Relaxed surfaces of CuGe (P213)

Miller indices refer to the conventional cell with roughly a = 4.8 Å. A slab's termination, or an adsorbate's site, needn't be the most stable one. Unless it was free, the lattice is the bulk crystal's, which may come from another functional.

A (111) slab (16 Cu and 16 Ge atoms), relaxed in r2SCAN with the first 12 atoms held:
32
Lattice="6.9407 0 0 3.4703 6.0108 0 0 0 24.6086" pbc="T T F"
Cu 5.883 2.614 10.765
Cu 8.676 3.788 10.765
Cu 6.263 5.62 10.765
Ge 3.47 2.004 11.623
Cu 0 0 11.872
Ge 7.623 2.398 12.737
Ge 5.206 4.221 12.737
Ge 7.993 5.403 12.737
Cu 2.413 0.611 13.599
Cu 5.206 1.784 13.599
Cu 2.793 3.616 13.599
Ge 0 0 14.456
Ge 4.179 0.6 6.914
Ge 1.9 2.092 6.914
Ge 4.332 3.32 6.914
Cu 5.892 1.828 8.265
Cu 9.352 4.189 8.265
Cu 5.578 6.005 8.265
Ge 6.941 4.007 8.44
Cu 3.47 2.004 9.153
Ge 5.175 0.074 9.811
Ge 0.947 1.492 9.811
Ge 4.29 4.445 9.811
Cu 6.941 4.007 14.608
Cu 3.47 2.004 15.445
Cu 5.917 2.087 15.904
Cu 9.115 4.081 15.904
Cu 5.79 5.853 15.904
Ge 4.676 0.13 16.411
Ge 1.245 1.897 16.411
Ge 4.491 3.985 16.411
Ge 6.941 4.007 17.398

A (111) slab (32 Cu and 32 Ge atoms), relaxed in r2SCAN with the first 28 atoms held:
64
Lattice="6.9407 0 0 0 12.0216 0 0 0 25.4741" pbc="T T F"
Ge 5.888 2.611 10.769
Ge 1.735 3.793 10.769
Ge 6.258 5.617 10.769
Ge 2.418 8.622 10.769
Ge 5.206 9.804 10.769
Ge 2.788 11.628 10.769
Cu 5.206 0.219 11.63
Cu 1.058 1.393 11.63
Cu 4.148 4.398 11.63
Cu 1.735 6.23 11.63
Cu 4.528 7.404 11.63
Cu 0.678 10.409 11.63
Ge 3.47 2.004 12.488
Ge 0 8.014 12.488
Cu 0 4.007 12.737
Cu 3.47 10.018 12.737
Ge 6.258 1.61 13.603
Ge 2.418 4.615 13.603
Ge 5.206 5.797 13.603
Ge 2.788 7.62 13.603
Ge 5.888 10.626 13.603
Ge 1.735 11.808 13.603
Cu 4.148 0.391 14.464
Cu 1.735 2.223 14.464
Cu 4.528 3.397 14.464
Cu 0.678 6.402 14.464
Cu 5.206 8.234 14.464
Cu 1.058 9.407 14.464
Cu 6.604 0.697 7.625
Ge 4.7 2.2 7.612
Ge 6.476 7.798 7.582
Ge 2.453 0.704 7.707
Ge 2.159 8.133 7.699
Ge 2.561 3.628 7.843
Ge 5.576 10.185 7.778
Cu 3.067 10.237 8.595
Cu 4.563 0.083 9.059
Cu 0.958 2.145 9.146
Cu 4.478 8.172 9.091
Cu 4.687 4.154 9.209
Cu 0.657 9.524 9.208
Ge 3.206 6.11 9.355
Cu 0.842 6.898 9.444
Ge 0.01 11.862 9.787
Cu 3.391 2.07 9.962
Cu 3.492 5.993 15.452
Ge 3.43 10.23 15.465
Cu 0.089 11.811 15.481
Ge 6.846 3.706 15.625
Cu 3.484 1.919 16.353
Ge 1.733 7.71 16.421
Ge 6.009 9.655 16.587
Cu 4.145 8.149 16.693
Cu 0.999 1.694 16.796
Cu 4.578 4.182 16.827
Cu 0.85 5.608 16.82
Cu 4.864 11.898 16.774
Cu 1.416 9.993 16.883
Ge 5.599 6.369 17.234
Ge 2.219 3.748 17.258
Ge 5.676 2.103 17.507
Ge 2.517 11.988 17.574
Ge 3.196 6.058 18.119
Ge 6.929 11.793 18.207

A (100) slab (12 Cu and 12 Ge atoms), relaxed in r2SCAN with the first 8 atoms held:
24
Lattice="4.9078 0 0 0 4.9078 0 0 0 27.3747" pbc="T T F"
Cu 2.933 1.975 11.981
Ge 0.483 2.936 11.978
Cu 0.479 0.479 12.94
Ge 2.936 4.425 12.943
Ge 1.971 1.971 14.432
Cu 4.429 2.933 14.435
Ge 4.425 0.483 15.397
Cu 1.975 4.429 15.393
Ge 1.432 2.833 6.986
Cu 1.524 0.373 7.502
Ge 3.956 4.158 7.568
Cu 3.923 1.685 7.695
Ge 1.637 2.082 9.524
Cu 3.963 3.023 9.885
Ge 4.226 0.52 10.047
Cu 1.729 4.729 10.695
Cu 3.178 2.275 16.679
Ge 0.682 2.974 17.328
Cu 0.945 0.569 17.489
Ge 3.27 4.536 17.851
Cu 0.985 4.139 19.68
Ge 0.952 1.704 19.807
Cu 3.384 2.827 19.873
Ge 3.476 0.379 20.389

A (221) slab (28 Cu and 28 Ge atoms), relaxed in r2SCAN with the first 20 atoms held:
56
Lattice="6.9407 0 0 3.4703 10.411 0 0 0 25.4443" pbc="T T F"
Ge 5.206 6.837 10.664
Cu 5.883 9.381 10.839
Cu 6.941 2.539 10.98
Ge 7.623 5.082 11.16
Cu 2.793 6.489 11.657
Ge 3.47 9.027 11.831
Ge 4.523 2.19 11.978
Cu 5.206 4.726 12.156
Ge 1.735 1.053 12.3
Cu 2.413 3.597 12.475
Cu 6.941 7.167 12.616
Ge 7.623 9.709 12.796
Cu 6.263 0.705 13.293
Ge 6.941 3.243 13.467
Ge 4.523 6.817 13.614
Cu 5.206 9.353 13.792
Ge 8.676 5.68 13.935
Cu 9.353 8.224 14.111
Cu 3.47 1.383 14.251
Ge 4.153 3.925 14.432
Ge 6.602 8.976 7.092
Ge 8.542 7.268 7.193
Ge 4.212 7.912 7.198
Ge 4.343 5.34 7.589
Cu 3.47 3.185 8.296
Cu 6.336 6.675 8.389
Ge 0.913 2.707 8.454
Cu 8.431 5.082 8.521
Cu 9.614 9.442 8.612
Ge 5.476 1.852 8.814
Ge 1.349 0.08 8.904
Cu 3.771 0.134 8.858
Cu 3.057 6.921 9.272
Cu 5.988 4.42 9.432
Ge 7.861 8.197 9.801
Cu 2.541 1.98 10.258
Ge 3.49 4.51 10.28
Cu 5.429 0.266 10.759
Cu 6.252 5.332 14.561
Ge 6.816 7.861 15.285
Cu 5.711 2.134 15.39
Ge 8.413 10.147 15.489
Ge 1.387 2.014 15.739
Cu 3.561 6.007 15.737
Cu 6.079 10.215 16.07
Cu 3.667 10.354 16.292
Cu 7.061 3.965 16.638
Cu 9.415 8.11 16.559
Cu 2.63 3.881 16.777
Cu 5.857 6.246 16.883
Ge 8.312 5.983 17.145
Ge 3.767 1.704 17.229
Ge 4.844 8.458 17.285
Ge 4.877 4.146 17.7
Ge 6.292 1.834 17.859
Ge 3.649 6.486 18.355
